Relaxed point defects in YNb2O5N (P1)

Each is one defect in a periodic cell, named by the atoms that it adds and removes. Nearby atoms may have rearranged, and its site needn't be the most stable one. Unless it was free, the lattice is the bulk crystal's, which may come from another functional.

O in place of one Nb atom (N16Nb31O81Y16, charge -2, atomic moments summing to 0.8 μB), loosely relaxed in r2SCAN:
144
Lattice="-0.1206 -11.3003 0.0096 10.4336 -5.6861 0.0119 0.0152 0.0048 14.8895" pbc="T T T"
O 9.347 -15.254 1.213
O 6.763 -10.555 1.226
O 1.526 -10.529 1.22
O 4.156 -9.583 1.203
O 9.398 -9.613 1.225
O 1.591 -4.867 1.207
O 6.827 -4.893 1.221
O 4.202 -3.936 1.195
O 6.128 -13.25 1.313
O 3.566 -12.512 1.293
O 8.82 -12.514 1.284
O 0.95 -7.558 1.288
O 6.186 -7.582 1.311
O 8.885 -6.862 1.318
O 3.64 -6.836 1.283
O 1.006 -1.922 1.286
Nb 9.914 -13.978 2.423
Nb 4.702 -8.315 2.433
Nb 9.971 -8.34 2.439
Nb 4.775 -2.678 2.426
Nb 2.16 -11.767 2.519
Nb 7.408 -11.794 2.519
Nb 2.227 -6.104 2.509
Nb 7.455 -6.142 2.517
N 8.272 -13.556 3.535
N 3.061 -7.889 3.514
N 8.328 -7.915 3.544
O 0.477 -6.468 3.535
N 3.141 -2.235 3.548
O 0.538 -0.826 3.536
O 5.661 -12.149 3.557
O 5.709 -6.494 3.563
N 3.077 -10.705 3.792
N 8.303 -10.735 3.809
O 0.447 -9.289 3.769
O 5.684 -9.311 3.799
N 3.116 -5.052 3.815
N 8.347 -5.084 3.803
O 5.753 -3.663 3.791
O 0.507 -3.631 3.808
Nb 7.377 -14.603 4.858
Nb 9.925 -11.192 4.93
Nb 4.704 -11.136 4.923
Nb 7.409 -8.954 4.858
Nb 2.168 -8.937 4.851
Nb 4.76 -5.481 4.944
Nb 9.984 -5.521 4.918
Nb 2.25 -3.283 4.867
O 8.816 -15.326 6.025
O 0.951 -10.425 5.958
O 6.163 -10.405 6.037
O 0.967 -4.756 6.032
O 6.242 -4.756 6.042
O 6.731 -13.371 6.138
O 3.583 -9.683 6.074
O 8.819 -9.727 6.069
O 1.547 -7.689 6.105
O 6.824 -7.706 6.133
O 4.19 -6.758 6.141
O 3.662 -4.021 6.077
O 4.118 -12.387 6.152
O 9.347 -12.433 6.155
O 9.453 -6.78 6.155
O 1.622 -2.054 6.182
Y 10.334 -8.711 7.319
Y 7.602 -11.576 7.446
Y 2.431 -11.422 7.379
Y 2.441 -5.948 7.449
Y 5.155 -2.909 7.424
Y 10.273 -14.266 7.466
Y 5.111 -8.545 7.459
Y 7.723 -5.883 7.458
N 1.434 -9.683 8.565
O 8.783 -7.694 8.635
O 9.057 -15.93 8.656
O 8.539 -13.304 8.704
N 5.871 -12.46 8.703
O 3.951 -10.355 8.723
O 3.465 -7.621 8.667
N 0.757 -6.83 8.738
O 3.269 -1.98 8.661
O 9.137 -10.405 8.767
N 6.592 -9.749 8.778
N 6.142 -6.886 8.789
O 3.941 -4.742 8.773
N 1.335 -4.091 8.778
N 6.544 -4.114 8.802
N 0.593 -1.326 8.951
O 0.551 -0.353 9.582
Nb 7.982 -14.768 9.725
Nb 2.628 -9.011 9.724
Nb 5.433 -11.134 9.824
Nb 7.959 -8.944 9.778
Nb 0.223 -5.5 9.812
Nb 5.506 -5.54 9.805
Nb 2.753 -3.372 9.795
O 4.583 -9.265 11.028
O 7.177 -10.833 11.055
O 2.29 -10.674 11.058
O 9.667 -9.34 11.081
O 1.933 -5.162 11.068
O 7.137 -5.189 11.092
O 4.468 -3.663 11.083
O 9.507 -14.975 11.183
O 7.083 -13.643 11.343
O 1.839 -7.956 11.308
O 1.938 -2.313 11.3
O 4.581 -12.168 11.41
O 9.756 -12.178 11.407
O 7.17 -8.002 11.356
O 4.544 -6.499 11.404
O 9.712 -6.627 11.528
Nb 5.392 -13.989 12.317
Nb 0.15 -8.356 12.32
Nb 0.172 -2.615 12.339
Nb 8.035 -11.866 12.396
Nb 2.809 -11.819 12.377
Nb 5.417 -8.33 12.373
Nb 2.832 -6.19 12.397
Nb 8.111 -6.191 12.405
O 1.386 -6.909 13.549
O 1.428 -1.243 13.511
O 3.955 -13.272 13.552
O 9.183 -13.286 13.571
O 6.588 -12.584 13.57
O 8.572 -10.589 13.639
O 0.74 -9.614 13.589
O 5.969 -9.632 13.606
O 3.957 -7.638 13.55
O 6.617 -6.943 13.566
O 3.39 -4.914 13.626
O 6.037 -3.961 13.596
O 0.766 -3.917 13.593
O 3.346 -10.585 13.682
O 9.216 -7.681 13.665
O 8.646 -4.932 13.682
Y 2.481 -3.069 14.824
Y 7.619 -14.407 14.86
Y 5.099 -11.433 14.861
Y 10.354 -11.415 14.853
Y 2.417 -8.753 14.852
Y 7.656 -8.764 14.882
Y 5.173 -5.751 14.855
Y 10.41 -5.79 14.861

O in place of one Nb atom (N16Nb31O81Y16, charge -4, atomic moments summing to 0.8 μB), loosely relaxed in r2SCAN:
144
Lattice="-0.1206 -11.3003 0.0096 10.4336 -5.6861 0.0119 0.0152 0.0048 14.8895" pbc="T T T"
O 9.332 -15.223 1.214
O 1.519 -10.507 1.231
O 6.772 -10.522 1.227
O 4.163 -9.56 1.216
O 9.393 -9.584 1.219
O 6.821 -4.873 1.21
O 1.588 -4.846 1.189
O 4.19 -3.899 1.171
O 6.135 -13.226 1.324
O 3.584 -12.46 1.311
O 8.824 -12.475 1.301
O 6.186 -7.562 1.291
O 0.951 -7.545 1.296
O 3.642 -6.811 1.28
O 8.876 -6.846 1.299
O 1.008 -1.905 1.288
Nb 9.906 -13.953 2.43
Nb 4.715 -8.289 2.441
Nb 9.967 -8.318 2.441
Nb 4.756 -2.654 2.413
Nb 2.152 -11.755 2.521
Nb 7.397 -11.763 2.526
Nb 2.211 -6.088 2.493
Nb 7.453 -6.122 2.511
N 8.263 -13.537 3.542
N 3.054 -7.881 3.504
N 8.322 -7.894 3.54
O 5.704 -6.468 3.542
O 0.465 -6.447 3.538
N 3.124 -2.232 3.533
O 0.519 -0.815 3.531
O 5.649 -12.112 3.567
N 3.058 -10.703 3.804
N 8.302 -10.718 3.819
O 0.439 -9.273 3.765
O 5.694 -9.279 3.804
N 3.118 -5.051 3.792
N 8.345 -5.065 3.791
O 0.502 -3.625 3.784
O 5.748 -3.637 3.777
Nb 2.176 -8.936 4.847
Nb 7.362 -14.588 4.858
Nb 7.434 -8.946 4.873
Nb 4.756 -5.462 4.939
Nb 9.98 -5.51 4.931
Nb 2.24 -3.287 4.863
Nb 9.929 -11.173 4.958
Nb 4.684 -11.119 4.954
O 8.807 -15.316 6.025
O 0.957 -10.433 5.951
O 6.182 -10.403 6.038
O 3.619 -9.627 6.043
O 1 -4.772 5.992
O 6.253 -4.759 6.024
O 3.689 -3.99 6.036
O 6.724 -13.361 6.141
O 8.856 -9.689 6.085
O 1.515 -7.709 6.107
O 6.817 -7.699 6.128
O 4.187 -6.752 6.114
O 4.095 -12.37 6.166
O 9.344 -12.415 6.179
O 9.433 -6.761 6.155
O 1.602 -2.069 6.153
Y 10.263 -14.3 7.482
Y 7.594 -11.572 7.467
Y 2.341 -11.507 7.48
Y 10.36 -8.645 7.454
Y 5.113 -8.547 7.461
Y 2.436 -6.008 7.461
Y 7.709 -5.878 7.481
Y 5.13 -2.902 7.455
N 1.347 -9.765 8.61
O 3.439 -7.687 8.622
O 8.621 -7.723 8.606
O 9.054 -15.94 8.68
O 8.547 -13.302 8.719
N 5.883 -12.438 8.708
O 3.899 -10.366 8.732
N 6.029 -6.808 8.723
O 3.937 -4.721 8.737
N 1.396 -4.328 8.679
O 3.382 -2.03 8.656
O 0.838 -1.147 8.694
O 9.14 -10.434 8.783
N 6.568 -9.742 8.811
N 0.802 -6.982 8.813
N 6.555 -4.074 8.799
N 0.864 -2.167 9.51
Nb 7.995 -14.777 9.738
Nb 2.538 -9.018 9.71
Nb 5.394 -11.119 9.816
Nb 7.987 -8.988 9.8
Nb 0.267 -5.555 9.773
Nb 5.465 -5.473 9.782
Nb 2.658 -3.328 9.804
O 4.552 -9.238 11.035
O 7.125 -10.84 11.086
O 2.25 -10.684 11.064
O 7.15 -5.175 11.075
O 1.897 -5.136 11.097
O 4.49 -3.609 11.054
O 9.51 -14.973 11.215
O 9.601 -9.431 11.173
O 1.839 -7.952 11.35
O 7.162 -7.977 11.327
O 7.095 -13.628 11.365
O 9.761 -12.187 11.427
O 4.586 -12.135 11.434
O 4.533 -6.469 11.4
O 9.744 -6.595 11.462
O 2.139 -2.384 11.573
Nb 0.2 -2.57 12.219
Nb 5.385 -13.954 12.314
Nb 0.143 -8.337 12.343
Nb 5.418 -8.296 12.346
Nb 2.803 -11.799 12.394
Nb 8.043 -11.847 12.39
Nb 2.826 -6.175 12.4
Nb 8.138 -6.167 12.38
O 6.634 -6.903 13.545
O 1.42 -1.169 13.546
O 9.191 -13.264 13.603
O 3.995 -13.22 13.602
O 6.607 -12.565 13.585
O 0.739 -9.583 13.624
O 5.971 -9.586 13.598
O 3.969 -7.602 13.556
O 9.227 -7.637 13.606
O 1.393 -6.881 13.572
O 3.385 -4.884 13.614
O 6.032 -3.94 13.591
O 0.721 -3.849 13.589
O 8.55 -10.576 13.658
O 3.353 -10.547 13.701
O 8.653 -4.902 13.66
Y 10.343 -11.367 14.836
Y 7.679 -8.722 14.847
Y 5.173 -5.729 14.84
Y 2.447 -3.037 14.764
Y 7.608 -14.379 14.856
Y 5.107 -11.4 14.851
Y 2.43 -8.734 14.86
Y 10.402 -5.767 14.859

N in place of one Y atom (N17Nb32O80Y15, charge +2), loosely relaxed in r2SCAN:
144
Lattice="-0.1206 -11.3003 0.0096 10.4336 -5.6861 0.0119 0.0152 0.0048 14.8895" pbc="T T T"
Y 7.658 -8.757 0.017
O 9.38 -15.377 0.836
O 8.784 -12.603 1.245
O 6.772 -10.554 1.212
O 9.398 -9.673 1.222
O 4.182 -9.582 1.211
O 0.889 -7.524 1.206
O 1.594 -4.918 1.197
O 6.889 -4.848 1.228
O 4.218 -3.902 1.22
O 6.066 -13.198 1.327
O 3.494 -12.549 1.25
O 6.165 -7.553 1.3
O 8.798 -7.01 1.301
O 3.651 -6.813 1.3
O 1.59 -10.262 1.407
O 1.108 -2.116 1.405
Nb 1.9 -11.821 2.242
Nb 9.915 -8.354 2.42
Nb 4.713 -8.323 2.449
Nb 4.772 -2.624 2.443
Nb 7.428 -11.775 2.496
Nb 7.46 -6.179 2.479
Nb 2.271 -6.089 2.484
Nb 10.04 -13.805 2.588
N 8.311 -13.616 3.461
N 2.993 -7.998 3.475
O 0.448 -6.549 3.53
O 0.388 -0.845 3.456
O 5.759 -12.193 3.577
N 8.323 -7.925 3.604
O 5.692 -6.502 3.554
N 3.172 -4.903 3.707
N 8.326 -10.744 3.804
O 0.433 -9.367 3.775
O 5.646 -9.365 3.799
N 8.334 -5.098 3.803
O 0.53 -3.673 3.792
O 5.744 -3.643 3.792
N 3.283 -1.849 3.8
N 3.053 -11.717 3.868
Nb 7.385 -8.969 4.85
Nb 7.374 -14.631 4.86
Nb 2.113 -8.919 4.932
Nb 4.77 -5.462 4.917
Nb 9.962 -5.529 4.902
Nb 2.231 -3.297 4.874
Nb 4.797 -11.321 5.026
Nb 9.916 -11.074 4.987
O 3.599 -9.785 5.846
O 0.931 -10.362 5.995
O 6.241 -4.75 6.02
O 1.012 -4.678 6.041
O 8.775 -15.34 6.072
O 6.763 -13.353 6.097
O 9.393 -12.408 6.134
O 6.186 -10.432 6.074
O 8.847 -9.697 6.077
O 6.795 -7.719 6.131
O 1.55 -7.627 6.091
O 4.158 -6.751 6.082
O 3.636 -4.033 6.079
O 1.638 -1.993 6.075
O 9.436 -6.762 6.163
O 4.214 -12.442 6.337
Y 10.281 -14.24 7.44
Y 2.366 -11.56 7.43
Y 5.122 -8.579 7.393
Y 10.37 -8.557 7.414
Y 2.468 -5.859 7.444
Y 7.685 -5.928 7.436
Y 7.634 -11.579 7.465
Y 5.194 -2.953 7.457
O 8.591 -13.362 8.648
O 3.39 -7.707 8.589
O 8.634 -7.712 8.647
O 3.901 -10.391 8.739
N 6.003 -6.864 8.738
N 0.769 -6.803 8.694
O 3.462 -2.037 8.654
N 0.821 -1.159 8.711
O 9.084 -16.056 8.79
N 5.987 -12.52 8.775
O 9.126 -10.42 8.779
N 6.536 -9.763 8.792
N 1.299 -9.737 8.759
O 3.971 -4.754 8.78
N 1.362 -4.076 8.758
N 6.632 -4.143 8.805
Nb 7.903 -14.637 9.804
Nb 5.417 -11.182 9.822
Nb 0.206 -11.127 9.81
Nb 2.71 -8.979 9.761
Nb 7.967 -9.027 9.767
Nb 0.271 -5.476 9.792
Nb 5.509 -5.522 9.818
Nb 2.758 -3.32 9.785
O 1.966 -5.159 11.05
O 9.58 -14.986 11.094
O 1.903 -10.811 11.054
O 7.097 -10.806 11.092
O 4.44 -9.288 11.08
O 9.708 -9.298 11.057
O 7.231 -5.205 11.138
O 4.485 -3.672 11.083
O 7.072 -13.635 11.337
O 1.916 -7.937 11.261
O 1.938 -2.329 11.27
O 4.468 -12.164 11.387
O 9.721 -12.135 11.362
O 7.19 -7.936 11.352
O 4.578 -6.503 11.398
O 9.818 -6.487 11.428
Nb 5.331 -13.961 12.333
Nb 0.181 -8.285 12.301
Nb 8.102 -6.357 12.349
Nb 2.725 -11.833 12.443
Nb 8.037 -11.826 12.392
Nb 5.384 -8.319 12.366
Nb 2.862 -6.144 12.395
Nb 0.23 -2.681 12.398
O 9.106 -7.805 13.439
O 9.146 -13.317 13.518
O 0.831 -9.514 13.462
O 3.972 -7.619 13.547
O 1.38 -6.86 13.488
O 1.481 -1.366 13.512
O 3.945 -13.258 13.556
O 6.552 -12.542 13.551
O 8.574 -10.59 13.646
O 5.968 -9.579 13.6
O 6.638 -6.874 13.568
O 3.448 -4.893 13.631
O 0.802 -4.004 13.572
O 6.077 -3.931 13.574
O 3.334 -10.559 13.656
O 8.769 -4.948 13.956
Y 10.34 -11.441 14.849
Y 2.404 -8.738 14.83
Y 2.506 -3.092 14.815
N 9.569 -16.323 14.895
Y 7.503 -14.242 14.871
Y 5.061 -11.387 14.869
Y 5.199 -5.709 14.888

N in place of one Y atom (N17Nb32O80Y15, charge -2), loosely relaxed in r2SCAN:
144
Lattice="-0.1206 -11.3003 0.0096 10.4336 -5.6861 0.0119 0.0152 0.0048 14.8895" pbc="T T T"
Y 7.616 -14.389 0.03
Y 5.097 -11.405 0.022
Y 5.151 -5.762 0.013
O 9.364 -15.261 1.198
O 1.528 -10.55 1.183
O 4.156 -9.59 1.206
O 9.406 -9.618 1.184
O 8.84 -6.885 1.248
O 1.587 -4.892 1.172
O 6.85 -4.888 1.226
O 4.201 -3.947 1.196
O 0.985 -1.918 1.229
O 6.115 -13.225 1.311
O 3.571 -12.504 1.279
O 8.791 -12.543 1.27
O 6.783 -10.533 1.252
O 0.919 -7.57 1.258
O 6.168 -7.575 1.29
O 3.617 -6.857 1.275
Nb 9.978 -8.351 2.418
Nb 4.745 -2.679 2.434
Nb 9.917 -14 2.452
Nb 2.165 -11.795 2.508
Nb 7.407 -11.798 2.529
Nb 4.703 -8.32 2.45
Nb 7.428 -6.163 2.521
Nb 2.199 -6.137 2.502
N 8.272 -13.587 3.535
N 3.03 -7.937 3.464
N 8.325 -7.927 3.507
O 0.431 -6.498 3.508
O 5.687 -6.486 3.534
N 3.086 -2.282 3.477
O 0.52 -0.864 3.483
O 5.667 -12.166 3.575
O 0.454 -9.375 3.736
O 0.526 -3.67 3.698
N 3.084 -10.775 3.806
N 8.318 -10.746 3.814
O 5.68 -9.316 3.815
N 3.069 -5.115 3.819
N 8.35 -5.093 3.791
O 5.761 -3.658 3.765
Nb 7.334 -14.631 4.836
Nb 2.196 -8.997 4.844
Nb 7.439 -8.978 4.844
Nb 9.978 -11.149 4.945
Nb 9.993 -5.545 4.863
Nb 2.271 -3.351 4.89
Nb 4.715 -11.174 4.959
Nb 4.691 -5.535 4.992
O 0.901 -10.448 6.007
O 6.183 -10.422 6.033
O 1.389 -7.805 5.957
O 4.204 -6.899 6.044
O 6.24 -4.809 6.018
O 0.909 -4.591 5.986
O 3.789 -3.919 5.96
O 8.763 -15.405 6.056
O 3.568 -9.741 6.117
O 8.802 -9.73 6.097
O 6.833 -7.717 6.113
O 9.436 -6.814 6.07
O 1.668 -2.023 6.096
O 6.784 -13.397 6.163
O 4.177 -12.421 6.198
O 9.395 -12.409 6.163
Y 10.257 -14.339 7.282
Y 5.096 -8.539 7.337
Y 2.367 -11.578 7.4
Y 10.372 -8.573 7.352
Y 7.727 -5.906 7.378
Y 5.2 -2.975 7.426
Y 7.708 -11.547 7.464
N 1.885 -6.289 7.85
O 8.683 -7.647 8.509
O 8.798 -13.293 8.615
N 1.108 -6.483 8.642
O 3.474 -2.092 8.628
O 9.038 -15.969 8.75
N 6.412 -9.86 8.724
N 6.632 -4.192 8.742
N 0.77 -1.055 8.658
N 1.271 -9.611 8.787
O 3.599 -7.903 8.827
N 6.224 -12.725 8.942
O 3.814 -10.687 8.92
O 9.009 -10.258 8.864
N 6.213 -7.023 8.87
O 4.024 -4.764 8.876
N 1.199 -3.849 8.981
Nb 7.687 -8.763 9.626
Nb 7.792 -14.46 9.703
Nb 5.48 -11.291 9.821
Nb 0.134 -11.047 9.766
Nb 5.559 -5.594 9.823
Nb 2.851 -3.404 9.787
Nb 2.765 -9.132 9.854
Nb 0.078 -4.779 10.274
O 9.536 -14.838 11.033
O 9.298 -9.1 11.036
O 1.85 -10.829 11.085
O 7.035 -10.838 11.129
O 7.153 -5.186 11.099
O 2.015 -5.148 11.1
O 4.462 -9.445 11.184
O 4.558 -3.713 11.158
O 1.889 -7.977 11.292
O 7.028 -7.952 11.346
O 2.141 -2.301 11.34
O 7.099 -13.654 11.408
O 4.518 -12.21 11.411
O 9.754 -12.054 11.382
O 4.554 -6.56 11.38
O 9.82 -6.465 11.37
Nb 0.298 -2.648 12.235
Nb 0.156 -8.283 12.306
Nb 5.36 -14.008 12.421
Nb 2.808 -11.836 12.388
Nb 8.011 -11.819 12.425
Nb 5.386 -8.368 12.404
Nb 2.864 -6.198 12.395
Nb 8.112 -6.203 12.431
O 9.166 -13.262 13.531
O 0.71 -9.58 13.532
O 9.177 -7.64 13.496
O 1.359 -6.89 13.504
O 1.442 -1.268 13.486
O 3.932 -13.278 13.591
O 6.573 -12.559 13.583
O 8.569 -10.557 13.648
O 3.957 -7.653 13.575
O 6.602 -6.903 13.556
O 3.415 -4.926 13.644
O 8.644 -4.904 13.636
O 0.729 -3.913 13.556
O 3.336 -10.58 13.661
O 5.989 -9.607 13.663
O 6.052 -3.958 13.667
Y 2.464 -3.108 14.839
Y 10.337 -11.422 14.878
Y 2.407 -8.758 14.883
Y 7.694 -8.711 14.883
Y 10.403 -5.8 14.86

N in place of one Y atom (N17Nb32O80Y15, charge -4), loosely relaxed in r2SCAN:
144
Lattice="-0.1206 -11.3003 0.0096 10.4336 -5.6861 0.0119 0.0152 0.0048 14.8895" pbc="T T T"
O 9.339 -15.237 1.201
O 1.549 -10.525 1.19
O 6.783 -10.516 1.222
O 4.183 -9.567 1.172
O 9.398 -9.583 1.179
O 1.601 -4.863 1.186
O 6.854 -4.873 1.207
O 4.24 -3.934 1.195
O 0.982 -1.898 1.246
O 6.119 -13.204 1.285
O 3.568 -12.497 1.256
O 8.796 -12.507 1.28
O 0.927 -7.557 1.278
O 6.179 -7.549 1.261
O 8.843 -6.852 1.263
O 3.63 -6.825 1.25
Nb 4.716 -8.298 2.426
Nb 9.959 -8.322 2.433
Nb 4.781 -2.664 2.444
Nb 9.905 -13.976 2.453
Nb 2.152 -11.789 2.504
Nb 7.412 -11.77 2.532
Nb 2.204 -6.128 2.5
Nb 7.441 -6.126 2.534
N 3.038 -7.931 3.41
N 8.259 -13.555 3.539
O 5.659 -12.134 3.543
N 8.307 -7.904 3.519
O 0.422 -6.461 3.49
O 5.693 -6.466 3.52
N 3.097 -2.282 3.451
O 0.506 -0.826 3.501
O 0.452 -9.346 3.707
O 0.533 -3.637 3.681
N 3.091 -10.759 3.766
N 8.325 -10.722 3.806
O 5.692 -9.295 3.792
N 3.084 -5.117 3.817
N 8.365 -5.073 3.805
O 5.796 -3.635 3.767
Nb 2.2 -8.964 4.823
Nb 7.398 -14.621 4.887
Nb 4.704 -11.131 4.931
Nb 7.431 -8.962 4.868
Nb 10.012 -5.498 4.923
Nb 2.28 -3.346 4.865
Nb 9.976 -11.16 4.967
Nb 4.716 -5.51 4.999
O 1.369 -7.729 5.844
O 0.987 -10.44 5.932
O 3.815 -3.885 5.927
O 6.177 -10.399 6.026
O 3.601 -9.671 6.047
O 4.223 -6.882 6.023
O 6.29 -4.802 6.018
O 0.925 -4.599 5.955
O 8.857 -15.316 6.081
O 6.74 -13.379 6.142
O 4.152 -12.392 6.137
O 8.807 -9.716 6.102
O 6.833 -7.719 6.135
O 9.432 -6.767 6.129
O 1.652 -2.018 6.053
O 9.321 -12.394 6.158
Y -0.024 -2.908 7.319
Y 2.376 -11.56 7.402
Y 7.599 -11.57 7.428
Y 5.051 -8.519 7.432
Y -0.015 -8.421 7.434
Y 7.696 -5.929 7.431
Y 5.159 -2.917 7.44
N 1.096 -6.551 8.334
O 8.588 -13.362 8.62
N 1.338 -9.891 8.647
O 8.646 -7.795 8.607
O 3.432 -2 8.613
N 0.788 -1.192 8.639
N 5.941 -12.474 8.736
N 6.035 -6.801 8.698
O 9.019 -16.121 8.843
O 3.863 -10.396 8.764
N 6.514 -9.737 8.782
O 3.514 -7.719 8.786
O 3.996 -4.632 8.774
N 6.61 -4.084 8.79
O 9.06 -10.577 8.888
N 1.22 -3.906 8.909
N 0.898 -7.481 9.373
Nb 0.231 -11.145 9.731
Nb 2.757 -3.349 9.723
Nb 7.908 -14.652 9.769
Nb 5.368 -11.13 9.776
Nb 7.98 -9.081 9.758
Nb 2.56 -8.874 9.798
Nb 0.349 -5.547 9.765
Nb 5.441 -5.502 9.773
O 2.001 -5.229 11.05
O 9.625 -14.99 11.126
O 1.867 -10.805 11.081
O 7.086 -10.841 11.099
O 9.72 -9.387 11.096
O 4.403 -9.281 11.091
O 7.161 -5.2 11.073
O 4.494 -3.653 11.142
O 7.103 -13.653 11.341
O 7.172 -8.034 11.317
O 1.972 -2.317 11.347
O 4.497 -12.149 11.392
O 4.6 -6.499 11.41
O 9.811 -6.549 11.363
O 9.766 -12.168 11.468
O 2 -8.052 11.592
Nb 5.427 -8.326 12.315
Nb 0.241 -2.66 12.315
Nb 5.362 -13.964 12.36
Nb 2.786 -11.811 12.397
Nb 8.053 -11.817 12.399
Nb 0.154 -8.292 12.361
Nb 2.871 -6.191 12.436
Nb 8.122 -6.185 12.37
O 6.579 -12.543 13.548
O 9.243 -7.637 13.54
O 6.658 -6.907 13.519
O 1.442 -1.22 13.531
O 3.927 -13.254 13.56
O 9.162 -13.275 13.594
O 3.339 -10.539 13.629
O 8.587 -10.542 13.639
O 5.976 -9.588 13.592
O 4.025 -7.602 13.572
O 1.388 -6.852 13.609
O 3.417 -4.891 13.65
O 8.653 -4.915 13.611
O 0.805 -3.917 13.586
O 6.048 -3.932 13.607
O 0.689 -9.554 13.652
Y 7.614 -14.371 14.9
Y 5.116 -11.388 14.883
Y 10.343 -11.399 14.895
Y 2.426 -8.711 14.869
Y 7.674 -8.715 14.87
Y 10.406 -5.757 14.886
Y 5.191 -5.747 14.872
Y 2.499 -3.071 14.881

N in place of one Y atom (N17Nb32O80Y15, charge -6), loosely relaxed in r2SCAN:
144
Lattice="-0.1206 -11.3003 0.0096 10.4336 -5.6861 0.0119 0.0152 0.0048 14.8895" pbc="T T T"
Y 7.661 -8.735 0.022
Y 2.479 -3.096 0.026
Y 10.346 -11.395 0.05
Y -0.054 -11.313 0.053
Y 5.002 -11.267 0.125
N 4.153 -9.272 0.65
O 3.487 -12.676 1.115
O 9.343 -15.211 1.166
O 9.457 -9.538 1.191
O 1.626 -4.864 1.227
O 6.862 -4.882 1.2
O 4.278 -3.954 1.179
O 6.118 -13.183 1.282
O 8.759 -12.529 1.257
O 6.814 -10.509 1.265
O 6.286 -7.579 1.347
O 0.871 -7.391 1.296
O 8.915 -6.827 1.259
O 1.053 -1.851 1.324
O 1.442 -10.508 1.439
O 3.841 -6.632 1.471
Nb 4.578 -8.52 2.154
Nb 9.969 -13.95 2.386
Nb 4.809 -2.653 2.38
Nb 2.28 -11.713 2.543
Nb 9.985 -8.262 2.467
Nb 2.278 -6.221 2.465
Nb 7.441 -6.167 2.506
Nb 7.4 -11.787 2.594
O 4.126 -10.812 2.624
N 2.875 -8.076 3.371
N 8.311 -13.556 3.508
N 8.326 -7.908 3.502
N 3.19 -2.25 3.501
O 0.458 -0.828 3.536
O 0.461 -6.478 3.614
O 5.781 -6.425 3.632
O 5.827 -12.291 3.689
N 8.354 -10.699 3.816
O 0.297 -9.297 3.846
O 5.719 -9.334 3.812
N 8.319 -5.083 3.833
O 5.729 -3.684 3.766
O 0.508 -3.634 3.795
N 3.044 -5.117 3.867
N 2.558 -10.941 4.417
Nb 4.577 -10.998 4.703
Nb 7.348 -14.577 4.807
Nb 2.104 -8.97 4.844
Nb 7.378 -8.972 4.834
Nb 2.277 -3.311 4.796
Nb 9.965 -11.138 4.94
Nb 4.738 -5.475 4.905
Nb 9.98 -5.468 4.899
O 6.155 -10.345 6.018
O 6.191 -4.691 6.045
O 1.625 -2.025 6.046
O 8.685 -15.323 6.095
O 6.82 -13.337 6.132
O 4.26 -12.322 6.069
O 8.809 -9.68 6.108
O 3.632 -9.557 6.052
O 1.53 -7.657 6.142
O 6.836 -7.655 6.093
O 4.18 -6.736 6.141
O 9.42 -6.746 6.138
O 0.974 -4.69 6.059
O 3.651 -3.985 6.067
O 9.361 -12.378 6.177
O 0.73 -10.279 6.182
Y 2.42 -11.512 7.165
Y 5.156 -8.54 7.332
Y 10.374 -8.529 7.332
Y 5.208 -2.833 7.3
Y 10.26 -14.19 7.371
Y 7.583 -11.498 7.358
Y 2.41 -5.922 7.382
Y 7.677 -5.86 7.356
O 3.438 -2.086 8.545
O 8.547 -13.348 8.642
O 3.407 -7.717 8.607
O 8.661 -7.719 8.633
N 0.865 -1.094 8.593
N 5.947 -12.447 8.681
N 0.761 -6.796 8.724
N 6.042 -6.808 8.665
O 9.027 -16.094 8.801
O 3.828 -10.456 8.761
O 9.078 -10.468 8.834
N 6.506 -9.713 8.786
N 1.232 -9.638 8.803
O 3.887 -4.827 8.767
N 1.29 -4.044 8.768
N 6.559 -4.047 8.789
Nb 0.22 -11.132 9.749
Nb 2.762 -3.369 9.707
Nb 7.893 -14.646 9.777
Nb 5.409 -11.155 9.787
Nb 2.704 -8.997 9.754
Nb 7.947 -9.004 9.763
Nb 0.248 -5.497 9.834
Nb 5.489 -5.518 9.775
O 1.912 -10.851 10.987
O 1.982 -5.19 11.025
O 4.511 -3.688 11.029
O 9.62 -14.942 11.073
O 7.099 -10.845 11.074
O 4.453 -9.317 11.056
O 9.665 -9.321 11.094
O 7.184 -5.198 11.067
O 1.913 -2.379 11.25
O 7.07 -13.655 11.32
O 4.489 -12.247 11.283
O 9.65 -12.159 11.338
O 1.924 -8.019 11.33
O 7.141 -7.985 11.294
O 4.529 -6.509 11.272
O 9.816 -6.523 11.347
Nb 5.326 -14.006 12.335
Nb 2.788 -11.886 12.341
Nb 0.223 -2.662 12.345
Nb 7.999 -11.847 12.422
Nb 0.198 -8.349 12.402
Nb 5.394 -8.32 12.352
Nb 2.829 -6.219 12.441
Nb 8.13 -6.182 12.392
O 3.509 -10.694 13.438
O 1.195 -6.729 13.358
O 3.925 -2.138 13.4
O 9.095 -13.339 13.517
O 6.476 -12.544 13.517
O 0.672 -9.695 13.493
O 6.067 -9.582 13.537
O 9.197 -7.67 13.51
O 4.055 -7.5 13.484
O 6.656 -6.906 13.515
O 1.405 -1.239 13.491
O 3.386 -4.921 13.641
O 8.655 -4.938 13.643
O 6.05 -3.962 13.582
O 0.785 -3.912 13.6
O 8.601 -10.599 13.651
Y 5.194 -5.784 14.85
Y 7.603 -14.369 14.891
